Relaxed structures: I-4 ZnIn2Te4(100) on F-43m ZnTe(110)

1 cell of ZnIn2Te4(100) on 3 of ZnTe(110), with [010] along [001]; the film is strained by +4.2% and −1.1% in the plane and −1.3% along its normal. The learned potential PET-MAD placed the film on the substrate, for up to three pairs of terminations. DFT then relaxed up to 6 Å on each side of the interface, with the rest of the substrate held and the rest of the film rigid, and the same atoms of each slab alone.

The interface (16 In, 59 Te and 35 Zn atoms), relaxed in r2SCAN+rVV10:
110
Lattice="0 6.0853 0 -12.909 0 0 0 0 57.6" pbc="T T F"
Te -10.761 4.4 6.954
Te -6.458 4.4 6.954
Te -2.155 4.4 6.954
Zn -8.611 5.62 7.682
Zn -4.308 5.62 7.682
Zn -0.005 5.62 7.682
Zn -10.759 3.059 9.215
Zn -6.456 3.059 9.215
Zn -2.153 3.059 9.215
Te -8.609 1.528 9.319
Te -4.306 1.528 9.319
Te -0.003 1.528 9.319
Te -10.757 4.547 11.423
Te -6.454 4.547 11.423
Te -2.151 4.547 11.423
Zn -8.605 6.075 11.466
Zn -4.302 6.075 11.466
Zn 0.001 6.075 11.466
Te -8.606 1.521 13.589
Te -4.303 1.521 13.589
Te 0 1.521 13.589
Zn -10.758 3.043 13.589
Zn -6.455 3.043 13.589
Zn -2.151 3.043 13.589
Zn -8.606 0 15.74
Zn -4.303 0 15.74
Zn 0 0 15.74
Te -10.758 4.564 15.74
Te -6.455 4.564 15.74
Te -2.151 4.564 15.74
Te -8.606 1.521 17.892
Te -4.303 1.521 17.892
Te 0 1.521 17.892
Zn -10.758 3.043 17.892
Zn -6.455 3.043 17.892
Zn -2.151 3.043 17.892
Te -10.756 4.551 20.038
Te -6.432 4.569 20.032
Te -2.162 4.573 20.037
Zn -8.606 6.064 20.019
Zn -0.002 6.069 20.011
Zn -4.287 0.042 20.092
Te -0.028 1.548 22.116
Zn -6.435 2.999 22.149
Te -8.596 1.497 22.166
Zn -10.751 3.029 22.197
Zn -2.16 3.137 22.24
Te -4.256 1.543 22.297
Zn -0.033 5.671 23.762
Te -6.47 4.813 24.105
Zn -8.865 5.989 24.253
Te -10.857 4.361 24.416
Zn -4.04 0.026 24.485
Te -2.093 4.369 24.526
Te -9.671 1.339 26.264
Te -5.659 3.335 26.281
In -4.317 5.974 27.201
In -7.769 2.475 27.875
Zn -10.613 5.859 28.053
Te -12.708 1.099 28.871
Te -2.862 4.008 28.944
Te -6.039 0.883 29.358
Te -9.194 4.287 29.475
Zn -4.481 2.665 30.588
In -11.07 2.56 30.665
In -1.365 5.61 30.658
Te -6.215 4.215 31.944
Te -9.316 0.893 32.089
Te -2.845 1.325 32.255
Te -12.663 4.043 32.389
In -7.754 2.618 33.695
Zn -10.986 5.654 33.686
In -4.533 5.664 33.672
Te -12.67 1.172 34.98
Te -2.861 3.935 35.125
Te -9.3 4.368 35.291
Te -6.209 1 35.425
In -10.988 2.621 36.708
Zn -4.531 2.611 36.722
In -1.3 5.66 36.731
Te -6.215 4.215 38.016
Te -9.316 0.893 38.161
Te -2.845 1.325 38.327
Te -12.663 4.043 38.461
In -4.533 5.664 39.743
In -7.754 2.618 39.767
Zn -10.986 5.654 39.758
Te -12.67 1.172 41.052
Te -2.861 3.935 41.197
Te -9.3 4.368 41.362
Te -6.209 1 41.496
In -10.988 2.621 42.779
Zn -4.531 2.611 42.794
In -1.3 5.66 42.802
Te -6.215 4.215 44.088
Te -9.316 0.893 44.232
Te -2.845 1.325 44.398
Te -12.663 4.043 44.532
In -7.743 2.606 45.84
Zn -10.964 5.666 45.816
In -4.548 5.659 45.812
Te -12.765 1.05 47.094
Te -2.742 4.011 47.174
Te -9.297 4.357 47.476
Te -6.19 1.027 47.605
Zn -4.029 2.23 48.535
In -11.52 3.04 48.499
In -1.422 5.7 49.091
Te -3.075 1.155 50.599
Te -12.591 4.205 50.671

The strained slab of I-4 ZnIn2Te4(100) alone (16 In, 32 Te and 8 Zn atoms), relaxed in r2SCAN+rVV10:
56
Lattice="0 6.0853 0 -12.909 0 0 0 0 38.4" pbc="T T F"
Te -9.531 1.049 6.843
Te -6.075 4.045 6.77
In -7.866 2.597 8.319
In -5.07 5.265 8.937
Zn -10.464 6.039 8.899
Te -12.64 1.147 9.827
Te -2.831 3.951 9.963
Te -6.307 1.163 10.345
Te -9.177 4.268 10.265
In -11 2.626 11.597
Zn -4.488 2.619 11.613
In -1.281 5.678 11.616
Te -6.213 4.216 12.907
Te -9.313 0.893 13.052
Te -2.843 1.326 13.218
Te -12.661 4.043 13.352
Zn -10.983 5.654 14.649
In -4.531 5.665 14.634
In -7.752 2.618 14.658
Te -12.668 1.173 15.943
Te -2.859 3.936 16.088
Te -9.298 4.368 16.253
Te -6.207 1 16.388
In -10.985 2.622 17.67
Zn -4.529 2.611 17.685
In -1.297 5.661 17.694
Te -6.213 4.216 18.979
Te -9.313 0.893 19.124
Te -2.843 1.326 19.289
Te -12.661 4.043 19.424
In -7.752 2.618 20.729
Zn -10.983 5.654 20.721
In -4.531 5.665 20.706
Te -12.668 1.173 22.015
Te -2.859 3.936 22.159
Te -9.298 4.368 22.325
Te -6.207 1 22.459
In -10.985 2.622 23.742
Zn -4.529 2.611 23.756
In -1.297 5.661 23.765
Te -6.213 4.216 25.05
Te -9.313 0.893 25.195
Te -2.843 1.326 25.361
Te -12.661 4.043 25.495
In -7.741 2.607 26.803
Zn -10.962 5.667 26.779
In -4.546 5.66 26.774
Te -12.763 1.051 28.057
Te -2.74 4.012 28.137
Te -9.295 4.357 28.439
Te -6.188 1.028 28.568
Zn -4.027 2.231 29.498
In -11.518 3.041 29.462
In -1.42 5.7 30.053
Te -3.073 1.155 31.562
Te -12.589 4.206 31.633
